Relaxed structures from a DFT study of the bcc Mo(110) / 3 atomic planes of Ta-terminated rock-salt TaN(111) / CsCl-type NiAl(110) junction

They can include metastable forms and reference structures, such as a clean host or a free molecule. Learned potentials proposed many of the starting structures, and made any amorphous part.

The stack (20 Al, 30 Mo, 5 N, 20 Ni and 10 Ta atoms), relaxed in r2SCAN under constraints:
85
Lattice="5.5803 0 0 -2.7902 7.9179 0 0 0 37" pbc="T T F"
Mo 0.93 1.32 6.5
Mo 3.72 1.32 6.5
Mo 0 3.959 6.5
Mo 2.79 3.959 6.5
Mo -0.93 6.598 6.5
Mo 1.86 6.598 6.5
Mo 0 0 8.68
Mo 2.79 0 8.68
Mo -0.93 2.639 8.68
Mo 1.86 2.639 8.68
Mo -1.86 5.279 8.68
Mo 0.93 5.279 8.68
Mo 0.934 1.322 10.865
Mo 3.723 1.315 10.877
Mo -0.001 3.961 10.874
Mo 2.79 3.959 10.869
Mo -0.929 6.601 10.868
Mo 1.859 6.6 10.866
Mo 2.787 0.001 13.039
Mo -0.912 2.631 13.04
Mo 0.923 5.291 13.048
Mo 3.702 5.292 13.035
Mo -2.773 7.909 13.047
Mo 1.859 2.631 13.052
Mo 0.996 1.347 15.249
Mo 3.81 1.29 15.224
Mo 2.724 3.863 15.199
Mo -0.019 4.056 15.193
Mo 1.868 6.617 15.219
Mo -0.996 6.572 15.251
Ta 0.161 0.053 17.506
Ta 3.117 4.989 17.519
Ta 0.346 3.116 17.625
Ta 0.228 6.372 17.635
Ta 2.904 1.666 17.667
N -0.758 7.889 18.724
N 4.837 1.662 18.787
N 2.202 3.341 18.792
N -0.727 4.828 18.754
N 2.218 6.396 18.897
Ta 3.951 0.05 19.892
Ta 1.143 1.561 19.918
Ta 1.178 4.807 19.884
Ta 3.983 3.309 19.968
Ta -1.573 6.418 20.212
Al 2.405 0.455 22.227
Al 5.347 0.479 22.218
Ni 3.832 2.355 22.245
Ni 1.048 2.636 22.178
Al 2.566 4.501 22.234
Ni 1.091 6.44 22.169
Al -0.388 4.523 22.253
Ni -1.732 6.453 22.676
Ni 3.856 0.535 24.265
Al -0.33 2.494 24.29
Al 2.448 2.49 24.293
Ni 1.067 4.452 24.263
Ni 1.061 0.498 24.389
Ni 3.852 4.485 24.402
Al -0.272 6.451 24.441
Al 2.399 6.451 24.449
Al 2.473 0.523 26.411
Al 5.235 0.523 26.412
Ni 1.064 2.461 26.374
Ni 3.855 2.521 26.377
Al -0.315 4.461 26.413
Al 2.443 4.461 26.414
Ni -1.725 6.45 26.47
Ni 1.063 6.454 26.476
Ni 1.063 0.512 28.476
Ni 3.853 0.512 28.476
Al -0.332 2.491 28.476
Al 2.458 2.491 28.476
Ni 1.063 4.471 28.476
Ni 3.853 4.471 28.476
Al -0.332 6.45 28.476
Al 2.458 6.45 28.476
Al 2.458 0.512 30.532
Al 5.248 0.512 30.532
Ni 1.063 2.491 30.532
Ni 3.853 2.491 30.532
Al -0.332 4.471 30.532
Al 2.458 4.471 30.532
Ni -1.727 6.45 30.532
Ni 1.063 6.45 30.532

The stack (20 Al, 30 Mo, 5 N, 20 Ni and 10 Ta atoms), relaxed in r2SCAN under constraints:
85
Lattice="5.5803 0 0 -2.7902 7.9179 0 0 0 37" pbc="T T F"
Mo 0.93 1.32 6.5
Mo 3.72 1.32 6.5
Mo 0 3.959 6.5
Mo 2.79 3.959 6.5
Mo -0.93 6.598 6.5
Mo 1.86 6.598 6.5
Mo 0 0 8.68
Mo 2.79 0 8.68
Mo -0.93 2.639 8.68
Mo 1.86 2.639 8.68
Mo -1.86 5.279 8.68
Mo 0.93 5.279 8.68
Mo 0.936 1.315 10.874
Mo 3.726 1.323 10.866
Mo -0.003 3.956 10.87
Mo 2.788 3.96 10.873
Mo -0.929 6.598 10.866
Mo 1.861 6.598 10.864
Mo 0.003 0 13.037
Mo 1.871 2.637 13.045
Mo 0.912 5.283 13.034
Mo 3.713 5.282 13.044
Mo 0.018 7.908 13.037
Mo -0.927 2.631 13.054
Mo 1.017 1.244 15.214
Mo 3.794 1.365 15.241
Mo -0.068 3.888 15.235
Mo 2.736 4.048 15.205
Mo -0.899 6.609 15.208
Mo 1.803 6.578 15.217
Ta 3.043 0.152 17.519
Ta 0.487 5.043 17.541
Ta 0.217 1.76 17.647
Ta 3.27 3.209 17.632
Ta 3.135 6.505 17.576
N 2.087 1.696 18.725
N 5.061 0.134 18.81
N -0.472 3.453 18.813
N 2.31 4.867 18.784
N -0.63 6.553 18.777
Ta 4.046 1.756 19.885
Ta 1.331 3.303 19.947
Ta -1.455 4.965 19.937
Ta 1.276 6.489 19.88
Ta 1.296 0.168 20.196
Ni 4.001 0.144 22.11
Al -0.109 2.1 22.217
Al 2.522 2.073 22.234
Ni 3.951 3.969 22.216
Ni 1.161 4.244 22.239
Al -0.267 6.141 22.237
Al 2.68 6.115 22.223
Ni 1.175 0.15 22.659
Ni 3.975 2.146 24.256
Al -0.222 4.109 24.296
Al 2.573 4.105 24.296
Ni 1.184 6.066 24.266
Al 2.635 0.148 24.425
Al 5.307 0.148 24.431
Ni 1.178 2.116 24.389
Ni -1.612 6.102 24.386
Al -0.23 2.135 26.406
Al 2.591 2.135 26.405
Ni 1.181 4.074 26.379
Ni 3.971 4.136 26.377
Al -0.2 6.075 26.406
Al 2.561 6.075 26.407
Ni 1.182 0.147 26.461
Ni 3.971 0.144 26.461
Al 2.574 0.144 28.469
Al 5.364 0.144 28.469
Ni 1.179 2.124 28.469
Ni 3.969 2.124 28.469
Al -0.216 4.103 28.469
Al 2.574 4.103 28.469
Ni -1.611 6.083 28.469
Ni 1.179 6.083 28.469
Ni 1.179 0.144 30.526
Ni 3.969 0.144 30.526
Al -0.216 2.124 30.526
Al 2.574 2.124 30.526
Ni 1.179 4.103 30.526
Ni 3.969 4.103 30.526
Al -0.216 6.083 30.526
Al 2.574 6.083 30.526

The stack (20 Al, 30 Mo, 5 N, 20 Ni and 10 Ta atoms), relaxed in r2SCAN under constraints:
85
Lattice="5.5803 0 0 -2.7902 7.9179 0 0 0 37" pbc="T T F"
Mo 0.93 1.32 6.5
Mo 3.72 1.32 6.5
Mo 0 3.959 6.5
Mo 2.79 3.959 6.5
Mo -0.93 6.598 6.5
Mo 1.86 6.598 6.5
Mo 0 0 8.68
Mo 2.79 0 8.68
Mo -0.93 2.639 8.68
Mo 1.86 2.639 8.68
Mo -1.86 5.279 8.68
Mo 0.93 5.279 8.68
Mo 0.932 1.317 10.872
Mo 3.721 1.321 10.872
Mo -0.005 3.957 10.862
Mo 2.787 3.963 10.878
Mo -0.93 6.592 10.87
Mo 1.861 6.597 10.867
Mo 1.838 2.652 13.039
Mo -1.855 5.278 13.038
Mo 0.922 5.282 13.049
Mo -2.782 7.903 13.048
Mo 0.022 7.906 13.034
Mo 4.646 2.648 13.052
Mo 0.933 1.207 15.181
Mo 3.76 1.417 15.202
Mo 2.705 3.987 15.244
Mo -0.843 6.612 15.243
Mo 1.862 6.583 15.219
Mo -0.06 3.923 15.252
Ta 3.439 0.302 17.543
Ta 0.836 5.176 17.519
Ta 0.777 2.172 17.592
Ta -2.036 6.786 17.623
Ta 3.68 3.575 17.694
N 4.577 1.985 18.742
N -1.006 5.175 18.734
N 1.63 0.463 18.798
N 1.688 3.631 18.877
N 1.627 6.78 18.854
Ta 5.393 0.479 19.946
Ta 2.674 1.99 19.89
Ta 2.662 5.202 19.9
Ta -0.194 6.716 19.97
Ta -0.146 3.621 20.221
Ni 2.749 3.593 22.139
Al 1.283 1.639 22.231
Al 4.229 1.673 22.249
Al 1.281 5.551 22.239
Ni 2.818 7.413 22.23
Ni 0.017 7.691 22.241
Al -1.353 5.509 22.26
Ni 0.004 3.592 22.675
Ni 2.782 1.59 24.281
Ni 2.782 5.587 24.282
Al -1.393 7.545 24.309
Al 1.398 7.551 24.307
Ni 0 1.622 24.396
Al 4.125 3.588 24.443
Ni -0.001 5.554 24.407
Al 1.45 3.589 24.452
Al 1.404 1.598 26.422
Al 4.167 1.598 26.42
Al -1.415 5.576 26.422
Al 1.406 5.576 26.424
Ni -0.005 7.516 26.39
Ni 2.784 7.577 26.388
Ni -0.006 3.587 26.478
Ni 2.787 3.586 26.478
Ni -0.004 1.607 28.484
Ni 2.786 1.607 28.484
Al 1.391 3.587 28.484
Al 4.181 3.587 28.484
Ni -0.004 5.566 28.484
Ni 2.786 5.566 28.484
Al -1.399 7.546 28.484
Al 1.391 7.546 28.484
Al 1.391 1.607 30.54
Al 4.181 1.607 30.54
Ni -0.004 3.587 30.54
Ni 2.786 3.587 30.54
Al -1.399 5.566 30.54
Al 1.391 5.566 30.54
Ni -0.004 7.546 30.54
Ni 2.786 7.546 30.54

The stack (19 Al, 30 Mo, 5 N, 19 Ni and 10 Ta atoms), relaxed in r2SCAN under constraints:
83
Lattice="5.5803 0 0 -2.7902 7.9179 0 0 0 37" pbc="T T F"
Mo 0.93 1.32 6.5
Mo 3.72 1.32 6.5
Mo 0 3.959 6.5
Mo 2.79 3.959 6.5
Mo -0.93 6.598 6.5
Mo 1.86 6.598 6.5
Mo 0 0 8.68
Mo 2.79 0 8.68
Mo -0.93 2.639 8.68
Mo 1.86 2.639 8.68
Mo -1.86 5.279 8.68
Mo 0.93 5.279 8.68
Mo 0.933 1.318 10.862
Mo 3.72 1.316 10.874
Mo 0.001 3.962 10.868
Mo 2.796 3.959 10.876
Mo -0.93 6.605 10.876
Mo 1.856 6.603 10.867
Mo 2.778 0.011 13.042
Mo -0.893 2.612 13.041
Mo 1.855 2.624 13.046
Mo 3.711 5.292 13.034
Mo 5.575 0.002 13.054
Mo 0.921 5.286 13.055
Mo 2.817 3.838 15.139
Mo 3.788 1.34 15.243
Mo 0.082 4.076 15.21
Mo 1.784 6.597 15.222
Mo 0.936 1.303 15.261
Mo -1.054 6.615 15.27
Ta -0.298 2.924 17.517
Ta 2.566 4.797 17.508
Ta 2.609 7.814 17.554
Ta 2.47 1.446 17.662
Ta -0.155 6.181 17.697
N 1.572 3.033 18.684
N -1.207 4.666 18.723
N 4.562 1.393 18.895
N 1.81 6.286 18.906
N -1.247 7.755 18.882
Ta 3.473 3.062 19.785
Ta 0.71 4.612 19.799
Ta 0.697 7.804 19.95
Ta 0.747 1.451 20.195
Ta -2.039 6.231 20.212
Ni 3.447 1.756 21.98
Al -0.683 3.76 22.036
Al 2.109 3.91 22.042
Ni 0.661 5.924 21.985
Ni -0.982 7.804 22.061
Al 2.242 7.805 22.181
Al 1.953 1.818 23.914
Al -0.841 5.869 23.905
Ni 0.629 7.8 24.034
Al 4.814 1.862 24.063
Ni 3.41 3.791 24.084
Ni 0.617 3.897 24.079
Al 2.025 5.824 24.063
Ni -2.186 7.803 24.276
Ni 0.626 1.862 26.1
Ni 3.39 1.879 26.083
Al -0.781 3.844 26.119
Al 2.008 3.845 26.12
Ni 0.599 5.811 26.08
Ni 3.416 5.826 26.1
Al -0.754 7.803 26.147
Al 1.981 7.803 26.157
Al 2.007 1.866 28.17
Al 4.798 1.866 28.17
Ni 0.612 3.846 28.17
Ni 3.403 3.846 28.17
Al -0.783 5.825 28.17
Al 2.007 5.825 28.17
Ni -2.178 7.805 28.17
Ni 0.612 7.805 28.17
Ni 0.612 1.866 30.227
Ni 3.403 1.866 30.227
Al -0.783 3.846 30.227
Al 2.007 3.846 30.227
Ni 0.612 5.825 30.227
Ni 3.403 5.825 30.227
Al -0.783 7.805 30.227
Al 2.007 7.805 30.227

One of the parted halves (30 Mo atoms), relaxed in r2SCAN with the first 12 atoms held:
30
Lattice="5.5803 0 0 -2.7902 7.9179 0 0 0 37" pbc="T T F"
Mo 0.93 1.32 6.5
Mo 3.72 1.32 6.5
Mo 0 3.959 6.5
Mo 2.79 3.959 6.5
Mo -0.93 6.598 6.5
Mo 1.86 6.598 6.5
Mo 0 0 8.68
Mo 2.79 0 8.68
Mo -0.93 2.639 8.68
Mo 1.86 2.639 8.68
Mo -1.86 5.279 8.68
Mo 0.93 5.279 8.68
Mo 0.93 1.32 10.866
Mo 3.72 1.32 10.866
Mo 0 3.959 10.867
Mo 2.79 3.959 10.867
Mo -0.93 6.598 10.867
Mo 1.86 6.598 10.866
Mo 0 0 13.074
Mo 2.79 0 13.074
Mo -0.93 2.639 13.074
Mo 1.86 2.639 13.074
Mo -1.86 5.279 13.074
Mo 0.93 5.278 13.074
Mo 0.929 1.319 15.124
Mo 3.72 1.319 15.123
Mo 0 3.958 15.124
Mo 2.79 3.958 15.123
Mo -0.93 6.598 15.123
Mo 1.86 6.598 15.124

One of the parted halves (20 Al, 5 N, 20 Ni and 10 Ta atoms), relaxed in r2SCAN with the first 16 atoms held:
55
Lattice="5.5803 0 0 -2.7902 7.9179 0 0 0 37" pbc="T T F"
Ni 1.063 0.512 28.476
Ni 3.853 0.512 28.476
Al -0.332 2.491 28.476
Al 2.458 2.491 28.476
Ni 1.063 4.471 28.476
Ni 3.853 4.471 28.476
Al -0.332 6.45 28.476
Al 2.458 6.45 28.476
Al 2.458 0.512 30.532
Al 5.248 0.512 30.532
Ni 1.063 2.491 30.532
Ni 3.853 2.491 30.532
Al -0.332 4.471 30.532
Al 2.458 4.471 30.532
Ni -1.727 6.45 30.532
Ni 1.063 6.45 30.532
Ta 0.238 0.064 17.625
Ta 3.028 4.876 17.62
Ta 3.058 1.702 17.697
Ta 0.271 3.248 17.701
Ta 0.235 6.43 17.702
N 2.01 0.016 18.757
N 4.955 1.679 18.819
N 2.179 3.275 18.826
N -0.781 4.933 18.762
N 2.232 6.431 18.853
Ta 3.961 0.097 19.864
Ta 1.202 1.631 19.928
Ta 3.999 3.325 19.943
Ta 1.175 4.852 19.868
Ta -1.589 6.435 20.207
Ni 1.077 6.445 22.15
Al 2.41 0.46 22.248
Al 5.349 0.479 22.219
Ni 3.827 2.36 22.247
Ni 1.038 2.616 22.233
Al 2.561 4.497 22.223
Al -0.381 4.515 22.254
Ni -1.726 6.448 22.667
Ni 3.856 0.528 24.268
Al -0.337 2.49 24.304
Al 2.451 2.487 24.305
Ni 1.066 4.449 24.267
Ni 1.059 0.497 24.392
Ni 3.849 4.479 24.396
Al -0.273 6.447 24.437
Al 2.399 6.447 24.438
Al 2.473 0.519 26.411
Al 5.234 0.52 26.413
Ni 1.064 2.46 26.386
Ni 3.855 2.519 26.387
Al -0.316 4.461 26.412
Al 2.443 4.46 26.414
Ni -1.726 6.448 26.465
Ni 1.065 6.45 26.471

One of the parted halves (30 Mo, 5 N and 10 Ta atoms), relaxed in r2SCAN with the first 12 atoms held:
45
Lattice="5.5803 0 0 -2.7902 7.9179 0 0 0 37" pbc="T T F"
Mo 0.93 1.32 6.5
Mo 3.72 1.32 6.5
Mo 0 3.959 6.5
Mo 2.79 3.959 6.5
Mo -0.93 6.598 6.5
Mo 1.86 6.598 6.5
Mo 0 0 8.68
Mo 2.79 0 8.68
Mo -0.93 2.639 8.68
Mo 1.86 2.639 8.68
Mo -1.86 5.279 8.68
Mo 0.93 5.279 8.68
Mo 0.933 1.32 10.867
Mo 3.724 1.313 10.877
Mo -0.003 3.961 10.873
Mo 2.786 3.955 10.87
Mo -0.93 6.599 10.867
Mo 1.861 6.598 10.867
Mo -0.919 2.635 13.043
Mo 3.7 5.285 13.041
Mo -2.775 7.904 13.042
Mo 0.002 7.917 13.042
Mo 1.859 2.632 13.051
Mo 0.918 5.286 13.05
Mo 3.812 1.265 15.206
Mo 1 1.351 15.24
Mo 2.709 3.88 15.209
Mo -0.059 4.037 15.209
Mo -0.992 6.569 15.231
Mo 1.876 6.609 15.227
Ta 0.26 0.081 17.516
Ta 3.24 4.975 17.537
Ta 0.419 3.118 17.646
Ta 0.328 6.354 17.623
Ta 2.945 1.694 17.658
N 2.232 0.008 18.736
N 4.833 1.652 18.72
N 2.284 3.405 18.771
N -0.577 4.751 18.787
N 2.209 6.406 18.813
Ta 4.096 0.083 19.929
Ta 1.206 1.6 19.882
Ta 4.06 3.248 19.936
Ta 1.265 4.803 19.906
Ta -1.534 6.447 19.912

One of the parted halves (20 Al and 20 Ni atoms), relaxed in r2SCAN with the first 16 atoms held:
40
Lattice="5.5803 0 0 -2.7902 7.9179 0 0 0 37" pbc="T T F"
Ni 1.063 0.512 28.476
Ni 3.853 0.512 28.476
Al -0.332 2.491 28.476
Al 2.458 2.491 28.476
Ni 1.063 4.471 28.476
Ni 3.853 4.471 28.476
Al -0.332 6.45 28.476
Al 2.458 6.45 28.476
Al 2.458 0.512 30.532
Al 5.248 0.512 30.532
Ni 1.063 2.491 30.532
Ni 3.853 2.491 30.532
Al -0.332 4.471 30.532
Al 2.458 4.471 30.532
Ni -1.727 6.45 30.532
Ni 1.063 6.45 30.532
Al 2.458 0.51 22.19
Al 5.248 0.51 22.189
Al -0.332 4.469 22.189
Al 2.458 4.469 22.19
Ni 1.063 2.49 22.418
Ni 3.853 2.489 22.418
Ni -1.727 6.449 22.419
Ni 1.063 6.449 22.419
Ni 1.063 0.511 24.372
Ni 3.853 0.51 24.372
Al -0.332 2.49 24.359
Al 2.458 2.49 24.359
Ni 1.063 4.469 24.371
Ni 3.853 4.47 24.373
Al -0.332 6.449 24.36
Al 2.458 6.449 24.36
Al 2.458 0.512 26.421
Al 5.248 0.512 26.421
Ni 1.063 2.491 26.412
Ni 3.853 2.491 26.414
Al -0.332 4.47 26.421
Al 2.458 4.47 26.421
Ni -1.727 6.45 26.414
Ni 1.063 6.451 26.414
